Relaxed structures from a DFT study of the Σ83 (735)[11-2] symmetric tilt grain boundary in bcc Mo

They can include metastable forms and reference structures, such as a clean host or a free molecule. Learned potentials proposed many of the starting structures, and made any amorphous part.

One form of the boundary (Mo146), relaxed in r2SCAN:
146
Lattice="7.7178 0 0 -1.2863 11.7187 0 0 0 25.7032" pbc="T T T"
Mo 5.356 2.638 0.155
Mo 4.072 5.047 0.311
Mo 2.771 7.444 0.478
Mo 1.477 9.825 0.622
Mo 1.467 0.496 0.75
Mo 0.161 2.931 1.005
Mo 6.608 5.334 1.229
Mo 5.35 7.731 1.422
Mo 4.088 10.135 1.548
Mo 4.09 0.804 1.646
Mo 2.761 3.22 1.772
Mo 1.452 5.602 1.95
Mo 0.131 8.042 2.3
Mo -1.117 10.405 2.529
Mo 6.623 1.097 2.683
Mo 5.328 3.485 2.803
Mo 4.064 5.895 2.913
Mo 2.754 8.275 3.003
Mo 1.482 1.322 3.131
Mo 1.466 10.629 3.083
Mo -0.027 3.866 3.73
Mo 6.509 6.238 3.995
Mo 5.262 8.62 4.136
Mo 3.973 1.61 4.192
Mo 2.714 3.99 4.236
Mo 3.971 10.974 4.158
Mo 1.405 6.367 4.331
Mo 1.121 2.177 5.371
Mo 1.119 11.467 5.421
Mo 3.784 6.742 5.536
Mo 2.397 9.072 5.471
Mo 5.063 4.391 5.557
Mo 6.208 2.007 5.729
Mo 6.159 11.261 5.83
Mo -0.347 8.861 5.914
Mo 2.346 4.218 6.747
Mo 1.063 6.605 6.687
Mo 3.675 1.798 6.846
Mo 3.672 11.084 6.921
Mo 4.975 8.686 7.04
Mo 6.219 6.268 7.241
Mo -0.254 3.887 7.411
Mo 1.07 1.416 7.739
Mo 1.071 10.733 7.841
Mo 2.404 8.385 8.013
Mo 3.713 5.989 8.165
Mo 4.974 3.585 8.289
Mo 6.244 1.171 8.444
Mo 6.238 10.47 8.588
Mo -0.219 8.123 8.843
Mo 1.08 5.703 9.097
Mo 2.376 3.318 9.223
Mo 3.674 0.909 9.37
Mo 3.679 10.234 9.511
Mo 4.964 7.821 9.683
Mo 6.249 5.419 9.872
Mo -0.208 3.021 10.049
Mo 1.08 0.617 10.229
Mo 1.081 9.936 10.393
Mo 2.382 7.537 10.578
Mo 3.681 5.134 10.754
Mo 4.963 2.737 10.904
Mo 6.245 0.331 11.055
Mo 6.239 9.65 11.244
Mo -0.203 7.258 11.447
Mo 1.088 4.853 11.639
Mo 2.361 2.447 11.796
Mo 3.651 0.054 11.941
Mo 3.665 9.369 12.095
Mo 4.967 6.957 12.281
Mo 6.261 4.556 12.486
Mo -0.188 2.177 12.673
Mo -0.205 11.493 12.847
Mo 1.075 9.08 13.007
Mo 2.359 6.672 13.162
Mo 3.661 4.275 13.33
Mo 4.955 1.894 13.473
Mo 4.964 11.223 13.601
Mo 6.27 8.788 13.856
Mo -0.177 6.385 14.08
Mo 1.081 3.987 14.274
Mo 2.343 1.583 14.399
Mo 2.342 10.915 14.497
Mo 3.671 8.499 14.624
Mo 4.98 6.117 14.802
Mo 6.3 3.677 15.152
Mo 7.548 1.314 15.38
Mo -0.192 10.622 15.535
Mo 1.103 8.234 15.655
Mo 2.368 5.824 15.765
Mo 4.965 1.09 15.935
Mo 3.677 3.444 15.854
Mo 4.949 10.397 15.983
Mo 6.459 7.853 16.581
Mo -0.077 5.48 16.847
Mo 2.46 0.745 17.009
Mo 1.17 3.099 16.988
Mo 2.459 10.109 17.043
Mo 3.718 7.729 17.088
Mo 5.027 5.352 17.183
Mo 5.31 9.542 18.222
Mo 5.313 0.252 18.273
Mo 4.034 2.647 18.323
Mo 2.648 4.977 18.387
Mo 1.368 7.328 18.408
Mo 0.224 9.712 18.58
Mo 0.273 0.457 18.682
Mo 6.778 2.858 18.765
Mo 5.368 5.114 19.538
Mo 4.086 7.5 19.599
Mo 2.756 9.921 19.698
Mo 2.759 0.635 19.772
Mo 1.456 3.033 19.892
Mo 0.212 5.45 20.093
Mo 6.685 7.832 20.263
Mo 5.361 10.303 20.59
Mo 5.36 0.986 20.692
Mo 4.027 3.334 20.865
Mo 2.718 5.73 21.017
Mo 1.457 8.134 21.141
Mo 0.187 10.547 21.295
Mo 0.193 1.249 21.439
Mo 6.65 3.596 21.695
Mo 5.351 6.015 21.949
Mo 4.055 8.401 22.075
Mo 2.758 10.81 22.221
Mo 2.753 1.485 22.363
Mo 1.467 3.898 22.535
Mo 0.183 6.299 22.724
Mo 6.64 8.698 22.9
Mo 5.351 11.102 23.081
Mo 5.35 1.783 23.245
Mo 4.05 4.181 23.429
Mo 2.75 6.585 23.606
Mo 1.469 8.981 23.756
Mo 0.187 11.388 23.907
Mo 0.193 2.069 24.096
Mo 6.635 4.461 24.298
Mo 5.344 6.866 24.491
Mo 4.071 9.272 24.648
Mo 2.781 11.664 24.793
Mo 2.767 2.35 24.946
Mo 1.464 4.762 25.133
Mo 0.171 7.163 25.337
Mo 6.62 9.541 25.524
Mo 6.636 0.225 25.699

One form of the boundary (Mo144), relaxed in r2SCAN:
144
Lattice="7.7178 0 0 -1.2863 11.7187 0 0 0 25.3727" pbc="T T T"
Mo 4.607 1.039 0.145
Mo 3.332 3.43 0.329
Mo 2.054 5.819 0.521
Mo 0.777 8.222 0.707
Mo -0.514 10.629 0.863
Mo 7.187 1.314 1.014
Mo 5.884 3.717 1.178
Mo 4.598 6.119 1.365
Mo 3.323 8.503 1.565
Mo 2.049 10.91 1.759
Mo 2.053 1.612 1.915
Mo 0.774 4.007 2.06
Mo -0.518 6.397 2.211
Mo 5.903 8.786 2.386
Mo 4.6 11.186 2.523
Mo 4.579 1.897 2.769
Mo 3.316 4.288 2.98
Mo 2.069 6.678 3.174
Mo 0.802 9.096 3.311
Mo -0.5 11.487 3.425
Mo 7.17 2.185 3.552
Mo 5.867 4.559 3.688
Mo 4.535 7.019 4.013
Mo 3.303 9.358 4.272
Mo 3.32 0.053 4.413
Mo 2.033 2.446 4.568
Mo 0.773 4.847 4.66
Mo -0.484 7.244 4.728
Mo 5.902 9.572 4.843
Mo 5.893 0.264 4.923
Mo 4.426 2.816 5.51
Mo 3.221 5.182 5.747
Mo 0.664 0.61 5.94
Mo 1.99 7.569 5.902
Mo 0.7 9.952 5.918
Mo 7.079 3.041 6.01
Mo 5.815 5.523 6.002
Mo 5.653 0.989 7.197
Mo 5.646 10.276 7.204
Mo 1.853 3.159 7.327
Mo 0.573 5.531 7.309
Mo -0.793 7.877 7.252
Mo 3.035 0.741 7.488
Mo 3.006 9.992 7.613
Mo 4.235 7.583 7.715
Mo 5.674 5.089 8.361
Mo 0.573 0.397 8.618
Mo 7.009 2.776 8.553
Mo 0.554 9.719 8.685
Mo 1.834 7.333 8.802
Mo 3.09 4.925 8.981
Mo 4.309 2.542 9.201
Mo 5.645 0.078 9.522
Mo 5.641 9.401 9.603
Mo -0.77 7.021 9.734
Mo 0.582 4.644 9.918
Mo 1.857 2.234 10.068
Mo 1.832 11.532 10.219
Mo 3.104 9.116 10.361
Mo 4.368 6.752 10.573
Mo 5.663 4.352 10.819
Mo 6.963 1.951 11.01
Mo -0.746 11.258 11.143
Mo 0.538 8.869 11.276
Mo 1.82 6.467 11.433
Mo 3.105 4.068 11.64
Mo 4.376 1.668 11.835
Mo 4.378 10.969 12.01
Mo 5.67 8.565 12.145
Mo 6.967 6.177 12.326
Mo 0.541 3.782 12.509
Mo 1.829 1.378 12.665
Mo 1.824 10.68 12.832
Mo 3.1 8.289 13.015
Mo 4.378 5.9 13.207
Mo 5.654 3.497 13.393
Mo 6.945 1.09 13.55
Mo -0.755 10.405 13.7
Mo 0.547 8.002 13.865
Mo 1.834 5.6 14.052
Mo 3.108 3.215 14.251
Mo 4.383 0.809 14.446
Mo 4.378 10.106 14.601
Mo 5.658 7.712 14.747
Mo 6.95 5.322 14.897
Mo 0.529 2.933 15.072
Mo 1.832 0.533 15.209
Mo 1.852 9.822 15.455
Mo 3.116 7.431 15.667
Mo 4.363 5.041 15.86
Mo 5.63 2.623 15.997
Mo 6.932 0.232 16.112
Mo -0.739 9.533 16.238
Mo 0.564 7.16 16.375
Mo 1.896 4.699 16.699
Mo 3.128 2.361 16.958
Mo 3.112 11.665 17.1
Mo 5.659 6.872 17.346
Mo 4.398 9.273 17.254
Mo 6.915 4.474 17.415
Mo 0.53 2.146 17.529
Mo 0.538 11.454 17.609
Mo 2.005 8.903 18.196
Mo 3.21 6.537 18.433
Mo 5.731 1.766 18.604
Mo 4.442 4.15 18.588
Mo 5.768 11.108 18.627
Mo 0.616 6.196 18.688
Mo -0.647 8.677 18.697
Mo 0.786 1.443 19.891
Mo 7.225 3.842 19.938
Mo 0.778 10.73 19.883
Mo 5.858 6.187 19.995
Mo 4.579 8.56 20.013
Mo 3.396 10.977 20.175
Mo 3.426 1.727 20.3
Mo 2.196 4.136 20.401
Mo 0.757 6.629 21.048
Mo -0.578 8.942 21.239
Mo 5.858 11.322 21.305
Mo 5.878 1.999 21.371
Mo 4.598 4.385 21.489
Mo 3.341 6.793 21.667
Mo 2.123 9.176 21.887
Mo 0.787 11.641 22.209
Mo 0.791 2.317 22.29
Mo 7.201 4.698 22.42
Mo 5.85 7.075 22.604
Mo 4.574 9.485 22.754
Mo 4.6 0.187 22.906
Mo 3.327 2.602 23.047
Mo 2.064 4.966 23.259
Mo 0.768 7.366 23.505
Mo -0.531 9.768 23.696
Mo 7.177 0.46 23.829
Mo 5.893 2.849 23.962
Mo 4.611 5.252 24.12
Mo 3.326 7.65 24.326
Mo 2.055 10.051 24.522
Mo 2.053 0.75 24.696
Mo 0.761 3.154 24.832
Mo -0.535 5.542 25.013
Mo 5.89 7.937 25.195
Mo 4.602 10.34 25.351

One form of the boundary (Mo146), relaxed in r2SCAN:
146
Lattice="7.7178 0 0 -1.2863 11.7187 0 0 0 25.7215" pbc="T T T"
Mo 4.709 10.272 0.004
Mo 4.72 0.967 0.125
Mo 3.437 3.368 0.313
Mo 2.154 5.752 0.538
Mo 0.869 8.152 0.744
Mo -0.416 10.56 0.893
Mo 7.31 1.242 1.005
Mo 6.011 3.652 1.162
Mo 4.692 6.056 1.4
Mo 3.416 8.43 1.617
Mo 2.148 10.821 1.786
Mo 2.163 1.531 1.911
Mo 0.886 3.938 2.077
Mo -0.416 6.343 2.258
Mo 5.994 8.719 2.431
Mo 4.708 11.103 2.539
Mo 4.706 1.788 2.643
Mo 3.392 4.25 2.953
Mo 2.141 6.629 3.21
Mo 0.88 9.02 3.368
Mo 7.33 2.103 3.546
Mo -0.394 11.42 3.461
Mo 6.002 4.523 3.671
Mo 4.624 6.953 4.081
Mo 3.372 9.294 4.351
Mo 2.115 11.688 4.46
Mo 2.139 2.392 4.595
Mo 0.841 4.777 4.729
Mo -0.447 7.178 4.822
Mo 5.996 0.192 4.949
Mo 5.977 9.525 4.911
Mo 4.715 2.616 4.993
Mo 3.196 5.217 5.751
Mo 0.754 0.534 6.034
Mo 2.011 7.535 6.002
Mo 0.745 9.89 6.019
Mo 7.161 2.907 6.066
Mo 5.877 5.328 6.072
Mo 4.323 3.339 7.235
Mo 5.585 0.972 7.261
Mo 5.589 10.291 7.28
Mo 0.513 5.564 7.424
Mo -0.854 7.888 7.351
Mo 1.685 3.166 7.584
Mo 2.924 0.722 7.696
Mo 2.918 10.026 7.777
Mo 4.193 7.616 7.899
Mo 5.57 5.28 8.564
Mo 6.892 2.883 8.712
Mo 0.438 0.473 8.773
Mo 0.442 9.782 8.824
Mo 1.746 7.397 8.957
Mo 2.95 5.016 9.228
Mo 4.264 2.536 9.578
Mo 5.548 0.136 9.651
Mo 5.546 9.461 9.737
Mo 6.872 7.109 9.902
Mo 0.464 4.715 10.105
Mo 1.731 2.29 10.28
Mo 1.714 11.578 10.394
Mo 3 9.182 10.518
Mo 4.263 6.827 10.768
Mo 5.572 4.435 11.043
Mo 6.867 2.023 11.2
Mo -0.862 11.328 11.298
Mo 0.429 8.926 11.432
Mo 1.716 6.537 11.632
Mo 2.996 4.146 11.858
Mo 4.279 1.725 12.049
Mo 4.27 11.034 12.172
Mo 5.56 8.64 12.313
Mo 6.861 6.249 12.52
Mo 0.44 3.849 12.716
Mo 1.723 1.447 12.864
Mo 1.712 10.751 12.986
Mo 2.995 8.351 13.174
Mo 4.278 5.967 13.399
Mo 5.563 3.567 13.605
Mo 6.847 1.159 13.754
Mo -0.879 10.476 13.866
Mo 0.42 8.066 14.023
Mo 1.739 5.663 14.26
Mo 3.015 3.289 14.477
Mo 4.284 0.898 14.647
Mo 4.269 10.188 14.771
Mo 5.545 7.78 14.938
Mo 6.847 5.375 15.119
Mo 0.437 3 15.292
Mo 1.723 0.616 15.4
Mo 1.726 9.931 15.504
Mo 3.039 7.469 15.813
Mo 4.291 5.09 16.071
Mo 5.551 2.699 16.229
Mo 6.826 0.299 16.322
Mo -0.899 9.615 16.407
Mo 0.43 7.195 16.532
Mo 1.807 4.766 16.942
Mo 3.06 2.424 17.211
Mo 4.317 0.031 17.321
Mo 4.293 9.327 17.456
Mo 5.59 6.942 17.59
Mo 6.879 4.54 17.683
Mo 0.454 2.194 17.772
Mo 0.435 11.527 17.81
Mo 1.716 9.103 17.854
Mo 3.235 6.502 18.612
Mo 5.686 1.829 18.88
Mo 4.421 4.184 18.863
Mo 0.554 6.391 18.933
Mo -0.73 8.812 18.927
Mo 5.677 11.185 18.895
Mo 0.842 1.427 20.141
Mo 2.109 8.38 20.096
Mo 0.846 10.747 20.122
Mo 7.286 3.831 20.211
Mo 5.918 6.155 20.285
Mo 4.747 8.553 20.444
Mo 3.513 1.693 20.638
Mo 3.507 10.997 20.557
Mo 2.238 4.102 20.76
Mo 0.862 6.439 21.424
Mo -0.46 8.835 21.573
Mo 5.993 11.246 21.633
Mo 5.99 1.936 21.684
Mo 4.686 4.322 21.818
Mo 3.481 6.703 22.089
Mo 2.168 9.183 22.439
Mo 0.883 11.583 22.511
Mo 0.886 2.258 22.597
Mo -0.441 4.61 22.763
Mo 5.967 7.004 22.966
Mo 4.7 9.429 23.141
Mo 4.717 0.14 23.254
Mo 3.432 2.537 23.379
Mo 2.169 4.891 23.629
Mo 0.86 7.284 23.903
Mo -0.435 9.696 24.061
Mo 7.293 0.391 24.158
Mo 6.003 2.793 24.292
Mo 4.716 5.182 24.493
Mo 3.436 7.573 24.719
Mo 2.152 9.994 24.91
Mo 2.162 0.685 25.033
Mo 0.872 3.079 25.174
Mo -0.43 5.47 25.381
Mo 5.992 7.869 25.576

The cleaved cell (Mo144), relaxed in r2SCAN:
144
Lattice="7.7178 0 0 -1.2863 11.7187 0 0 0 38.3727" pbc="T T F"
Mo 5.643 1.015 6.958
Mo 5.575 10.409 7.089
Mo -0.833 7.989 7.263
Mo 0.437 5.571 7.439
Mo 1.72 3.167 7.575
Mo 3.062 0.766 7.714
Mo 3.061 10.083 7.862
Mo 4.347 7.7 8.012
Mo 5.622 5.306 8.182
Mo 6.895 2.889 8.297
Mo 0.469 0.506 8.423
Mo 0.463 9.837 8.571
Mo 1.77 7.448 8.752
Mo 3.052 5.056 8.908
Mo 4.313 2.687 9.053
Mo 5.609 0.263 9.302
Mo 5.602 9.587 9.474
Mo 6.891 7.19 9.631
Mo 0.461 4.799 9.801
Mo 1.739 2.405 9.954
Mo 1.747 11.716 10.137
Mo 3.027 9.303 10.324
Mo 4.319 6.906 10.499
Mo 5.602 4.506 10.659
Mo 6.884 2.106 10.848
Mo -0.827 11.426 11.02
Mo 0.462 9.022 11.19
Mo 1.746 6.613 11.356
Mo 3.026 4.219 11.528
Mo 4.307 1.821 11.708
Mo 4.309 11.124 11.92
Mo 5.606 8.715 12.078
Mo 6.9 6.317 12.254
Mo 0.468 3.924 12.424
Mo 1.756 1.53 12.582
Mo 1.753 10.842 12.764
Mo 3.028 8.435 12.95
Mo 4.315 6.038 13.126
Mo 5.584 3.641 13.292
Mo 6.87 1.246 13.45
Mo -0.826 10.559 13.608
Mo 0.48 8.143 13.787
Mo 1.772 5.74 13.978
Mo 3.045 3.361 14.16
Mo 4.314 0.968 14.35
Mo 4.309 10.272 14.5
Mo 5.59 7.866 14.651
Mo 6.884 5.471 14.819
Mo 0.46 3.09 14.978
Mo 1.756 0.698 15.106
Mo 1.777 9.987 15.352
Mo 3.054 7.589 15.566
Mo 4.309 5.195 15.764
Mo 5.573 2.786 15.892
Mo 6.861 0.395 15.998
Mo -0.819 9.693 16.123
Mo 0.489 7.314 16.292
Mo 1.811 4.872 16.624
Mo 3.053 2.517 16.858
Mo 4.325 0.1 17.008
Mo 4.322 9.424 17.148
Mo 5.589 7.013 17.259
Mo 0.474 2.282 17.442
Mo 6.894 4.631 17.354
Mo 0.467 11.592 17.499
Mo 1.965 9.037 18.091
Mo 3.138 6.671 18.352
Mo 5.67 1.932 18.512
Mo 4.385 4.292 18.49
Mo 5.674 11.291 18.542
Mo -0.778 8.906 18.588
Mo 0.524 6.51 18.668
Mo 0.777 10.726 19.734
Mo 0.781 1.442 19.782
Mo 7.229 3.838 19.828
Mo 5.853 6.17 19.89
Mo 4.578 8.53 19.911
Mo 3.423 10.916 20.067
Mo 3.462 1.665 20.159
Mo 2.248 4.067 20.263
Mo 0.845 6.347 21.028
Mo -0.448 8.722 21.108
Mo 5.945 11.137 21.202
Mo 5.947 1.851 21.278
Mo 4.652 4.249 21.403
Mo 3.408 6.669 21.597
Mo 2.166 9.048 21.778
Mo 0.84 11.516 22.098
Mo 0.838 2.2 22.197
Mo -0.488 4.555 22.368
Mo 5.917 6.947 22.525
Mo 4.652 9.353 22.65
Mo 4.67 0.052 22.801
Mo 3.39 2.468 22.945
Mo 2.13 4.816 23.198
Mo 0.828 7.234 23.451
Mo -0.472 9.622 23.581
Mo 7.235 0.313 23.73
Mo 5.947 2.704 23.873
Mo 4.667 5.114 24.037
Mo 3.389 7.507 24.232
Mo 2.12 9.907 24.403
Mo 2.116 0.599 24.572
Mo 0.827 2.996 24.73
Mo -0.477 5.391 24.925
Mo 5.942 7.794 25.108
Mo 4.661 10.195 25.257
Mo 4.667 0.885 25.408
Mo 3.394 3.283 25.593
Mo 2.114 5.675 25.788
Mo 0.82 8.08 25.961
Mo -0.466 10.487 26.125
Mo 7.246 1.164 26.289
Mo 5.954 3.565 26.454
Mo 4.664 5.975 26.665
Mo 3.378 8.379 26.85
Mo 2.089 10.775 27.016
Mo 2.098 1.466 27.177
Mo 0.817 3.863 27.347
Mo -0.475 6.259 27.53
Mo 5.954 8.663 27.723
Mo 4.667 11.066 27.872
Mo 4.662 1.743 28.043
Mo 3.385 4.154 28.236
Mo 2.091 6.563 28.421
Mo 0.811 8.961 28.576
Mo -0.48 11.352 28.74
Mo 7.24 2.028 28.899
Mo 5.961 4.421 29.073
Mo 4.664 6.845 29.324
Mo 3.402 9.217 29.468
Mo 2.119 11.612 29.619
Mo 2.105 2.281 29.802
Mo 0.822 4.663 29.959
Mo -0.473 7.046 30.084
Mo 5.976 9.467 30.195
Mo 5.983 0.143 30.358
Mo 4.696 2.53 30.507
Mo 3.413 4.924 30.663
Mo 2.073 7.321 30.796
Mo 0.786 9.736 30.935
Mo 0.802 0.434 31.11
Mo 7.222 2.844 31.282
Mo 5.997 5.179 31.414

The cleaved cell (Mo144), relaxed in r2SCAN:
144
Lattice="7.7178 0 0 -1.2863 11.7187 0 0 0 38.3727" pbc="T T F"
Mo 0.585 1.217 6.592
Mo 5.675 1.037 7.24
Mo 5.596 10.417 7.402
Mo -0.863 8.02 7.605
Mo 0.435 5.558 7.78
Mo 1.682 3.145 7.868
Mo 3.062 0.758 7.984
Mo 3.068 10.096 8.172
Mo 4.34 7.724 8.34
Mo 5.611 5.316 8.522
Mo 6.871 2.918 8.602
Mo 0.478 0.495 8.842
Mo 0.466 9.807 8.936
Mo 1.768 7.433 9.093
Mo 3.056 5.072 9.25
Mo 4.296 2.699 9.373
Mo 5.596 0.272 9.638
Mo 5.596 9.582 9.835
Mo 6.873 7.185 9.971
Mo 0.459 4.801 10.147
Mo 1.74 2.404 10.324
Mo 1.748 11.702 10.49
Mo 3.03 9.301 10.665
Mo 4.306 6.894 10.845
Mo 5.598 4.5 11.006
Mo 6.871 2.109 11.2
Mo -0.838 11.413 11.417
Mo 0.463 9.013 11.526
Mo 1.736 6.613 11.702
Mo 3.02 4.212 11.879
Mo 4.303 1.821 12.048
Mo 4.302 11.124 12.268
Mo 5.596 8.708 12.422
Mo 6.89 6.318 12.596
Mo 0.457 3.925 12.77
Mo 1.747 1.529 12.935
Mo 1.755 10.84 13.104
Mo 3.022 8.436 13.29
Mo 4.304 6.035 13.466
Mo 5.575 3.641 13.638
Mo 6.857 1.252 13.804
Mo -0.833 10.556 13.943
Mo 0.471 8.146 14.131
Mo 1.764 5.741 14.321
Mo 3.036 3.362 14.508
Mo 4.305 0.967 14.698
Mo 4.3 10.271 14.85
Mo 5.582 7.867 15.001
Mo 6.874 5.471 15.166
Mo 0.452 3.09 15.322
Mo 1.752 0.698 15.451
Mo 1.768 9.983 15.698
Mo 3.045 7.585 15.915
Mo 4.3 5.192 16.111
Mo 5.561 2.785 16.241
Mo 6.854 0.392 16.343
Mo -0.827 9.689 16.477
Mo 0.481 7.309 16.638
Mo 1.802 4.871 16.972
Mo 3.044 2.514 17.211
Mo 4.314 0.098 17.366
Mo 4.317 9.422 17.495
Mo 5.583 7.012 17.604
Mo 6.888 4.631 17.698
Mo 0.462 2.281 17.785
Mo 0.455 11.591 17.843
Mo 1.955 9.035 18.43
Mo 3.135 6.67 18.698
Mo 4.38 4.29 18.837
Mo 5.669 1.931 18.86
Mo -0.784 8.907 18.933
Mo 5.671 11.294 18.892
Mo 0.52 6.512 19.017
Mo 0.794 1.44 20.125
Mo 0.79 10.724 20.075
Mo 7.234 3.833 20.17
Mo 5.854 6.164 20.233
Mo 4.58 8.524 20.256
Mo 3.427 10.907 20.422
Mo 3.47 1.657 20.507
Mo 2.258 4.058 20.608
Mo 0.855 6.329 21.37
Mo -0.439 8.713 21.457
Mo 5.954 11.129 21.543
Mo 5.961 1.837 21.629
Mo 4.662 4.237 21.747
Mo 3.416 6.658 21.942
Mo 2.174 9.041 22.117
Mo 0.85 11.508 22.442
Mo 0.848 2.188 22.542
Mo -0.479 4.543 22.714
Mo 5.926 6.937 22.867
Mo 4.66 9.343 22.994
Mo 4.679 0.042 23.147
Mo 3.401 2.457 23.294
Mo 2.142 4.805 23.542
Mo 0.839 7.224 23.796
Mo -0.462 9.611 23.916
Mo 7.251 0.296 24.08
Mo 5.958 2.691 24.219
Mo 4.679 5.104 24.377
Mo 3.399 7.502 24.569
Mo 2.123 9.9 24.749
Mo 2.12 0.588 24.929
Mo 0.84 2.982 25.08
Mo -0.467 5.379 25.261
Mo 5.956 7.787 25.446
Mo 4.676 10.187 25.605
Mo 4.681 0.87 25.753
Mo 3.4 3.269 25.939
Mo 2.125 5.659 26.129
Mo 0.828 8.069 26.302
Mo -0.458 10.478 26.5
Mo 7.255 1.156 26.652
Mo 5.963 3.549 26.804
Mo 4.679 5.971 26.997
Mo 3.399 8.369 27.189
Mo 2.107 10.764 27.362
Mo 2.11 1.443 27.538
Mo 0.818 3.853 27.676
Mo -0.464 6.244 27.862
Mo 5.967 8.657 28.074
Mo 4.679 11.064 28.233
Mo 4.685 1.736 28.372
Mo 3.386 4.124 28.573
Mo 2.105 6.538 28.754
Mo 0.837 8.945 28.917
Mo -0.473 11.34 29.13
Mo 7.274 1.997 29.285
Mo 5.968 4.415 29.38
Mo 4.671 6.823 29.657
Mo 3.407 9.178 29.797
Mo 2.126 11.583 29.922
Mo 2.133 2.281 30.066
Mo 0.817 4.657 30.309
Mo -0.449 7.025 30.405
Mo 5.994 9.455 30.511
Mo 5.945 0.136 30.651
Mo 4.706 2.538 30.852
Mo 3.437 4.896 30.996
Mo 2.091 7.302 31.132
Mo 0.831 9.673 31.237
Mo 7.137 2.974 31.648
Mo 6.022 5.165 31.78

The cleaved cell (Mo144), relaxed in r2SCAN under constraints:
144
Lattice="7.7178 0 0 -1.2863 11.7187 0 0 0 38.3727" pbc="T T F"
Mo 5.71 0.868 6.956
Mo 5.648 10.258 7.087
Mo -0.766 7.84 7.256
Mo 0.506 5.421 7.434
Mo 1.79 3.016 7.571
Mo 3.131 0.619 7.71
Mo 3.13 9.938 7.86
Mo 4.415 7.555 8.006
Mo 5.69 5.157 8.177
Mo 6.962 2.738 8.293
Mo 0.538 0.357 8.419
Mo 0.532 9.689 8.566
Mo 1.839 7.3 8.743
Mo 3.121 4.907 8.902
Mo 4.382 2.536 9.051
Mo 5.677 0.114 9.3
Mo 5.67 9.437 9.469
Mo -0.76 7.039 9.624
Mo 0.529 4.647 9.795
Mo 1.808 2.255 9.952
Mo 1.817 11.568 10.135
Mo 3.096 9.155 10.32
Mo 4.386 6.756 10.491
Mo 5.67 4.355 10.655
Mo 6.953 1.957 10.848
Mo -0.757 11.276 11.019
Mo 0.532 8.875 11.181
Mo 1.811 6.466 11.346
Mo 3.094 4.07 11.524
Mo 4.378 1.67 11.712
Mo 4.38 10.975 11.922
Mo 5.675 8.568 12.073
Mo 6.964 6.17 12.243
Mo 0.535 3.773 12.419
Mo 1.825 1.379 12.581
Mo 1.824 10.692 12.764
Mo 3.098 8.288 12.943
Mo 4.378 5.9 13.11
Mo 5.654 3.497 13.296
Mo 6.945 1.09 13.453
Mo -0.755 10.405 13.603
Mo 0.547 8.002 13.768
Mo 1.834 5.6 13.955
Mo 3.108 3.215 14.154
Mo 4.383 0.809 14.348
Mo 4.378 10.106 14.504
Mo 5.658 7.712 14.649
Mo 6.95 5.322 14.8
Mo 0.529 2.933 14.975
Mo 1.832 0.533 15.112
Mo 1.852 9.822 15.358
Mo 3.116 7.431 15.57
Mo 4.363 5.041 15.763
Mo 5.63 2.623 15.9
Mo 6.932 0.232 16.014
Mo -0.739 9.533 16.141
Mo 0.564 7.16 16.277
Mo 1.896 4.699 16.602
Mo 3.128 2.361 16.861
Mo 3.112 11.665 17.003
Mo 5.659 6.872 17.249
Mo 4.398 9.273 17.157
Mo 6.915 4.474 17.317
Mo 0.53 2.146 17.432
Mo 0.538 11.454 17.512
Mo 2.005 8.903 18.099
Mo 3.21 6.537 18.336
Mo 5.731 1.766 18.507
Mo 4.442 4.15 18.491
Mo 5.768 11.108 18.53
Mo 0.616 6.196 18.591
Mo -0.647 8.677 18.599
Mo 0.786 1.443 19.794
Mo 7.225 3.842 19.841
Mo 0.778 10.73 19.786
Mo 5.858 6.187 19.898
Mo 4.579 8.56 19.916
Mo 3.396 10.977 20.077
Mo 3.426 1.727 20.202
Mo 2.196 4.136 20.304
Mo 0.757 6.629 20.951
Mo -0.578 8.942 21.142
Mo 5.858 11.322 21.208
Mo 5.878 1.999 21.274
Mo 4.598 4.385 21.391
Mo 3.341 6.793 21.57
Mo 2.123 9.176 21.79
Mo 0.787 11.641 22.112
Mo 0.791 2.317 22.192
Mo 7.201 4.698 22.323
Mo 5.85 7.075 22.507
Mo 4.574 9.485 22.657
Mo 4.6 0.187 22.809
Mo 3.327 2.602 22.95
Mo 2.064 4.966 23.162
Mo 0.768 7.366 23.408
Mo -0.531 9.768 23.599
Mo 7.177 0.46 23.732
Mo 5.893 2.849 23.865
Mo 4.611 5.252 24.022
Mo 3.326 7.65 24.229
Mo 2.055 10.051 24.425
Mo 2.053 0.75 24.599
Mo 0.761 3.154 24.734
Mo -0.535 5.542 24.915
Mo 5.89 7.937 25.098
Mo 4.602 10.34 25.254
Mo 4.607 1.039 25.421
Mo 3.332 3.43 25.604
Mo 2.054 5.819 25.796
Mo 0.764 8.219 25.963
Mo -0.529 10.629 26.132
Mo 7.183 1.312 26.292
Mo 5.895 3.714 26.45
Mo 4.605 6.119 26.66
Mo 3.321 8.52 26.848
Mo 2.035 10.919 27.024
Mo 2.037 1.614 27.184
Mo 0.755 4.011 27.35
Mo -0.535 6.404 27.528
Mo 5.895 8.806 27.723
Mo 4.609 11.21 27.875
Mo 4.604 1.89 28.05
Mo 3.326 4.3 28.238
Mo 2.033 6.706 28.425
Mo 0.755 9.102 28.579
Mo -0.536 11.494 28.744
Mo 7.181 2.173 28.901
Mo 5.902 4.567 29.073
Mo 4.607 6.988 29.323
Mo 3.344 9.359 29.473
Mo 3.346 0.037 29.62
Mo 2.044 2.425 29.807
Mo 0.762 4.807 29.959
Mo -0.532 7.189 30.086
Mo 5.917 9.609 30.194
Mo 5.925 0.285 30.36
Mo 4.639 2.672 30.509
Mo 3.356 5.071 30.666
Mo 2.016 7.466 30.801
Mo 0.729 9.877 30.937
Mo 0.742 0.576 31.113
Mo 7.163 2.986 31.284
Mo 5.934 5.321 31.417
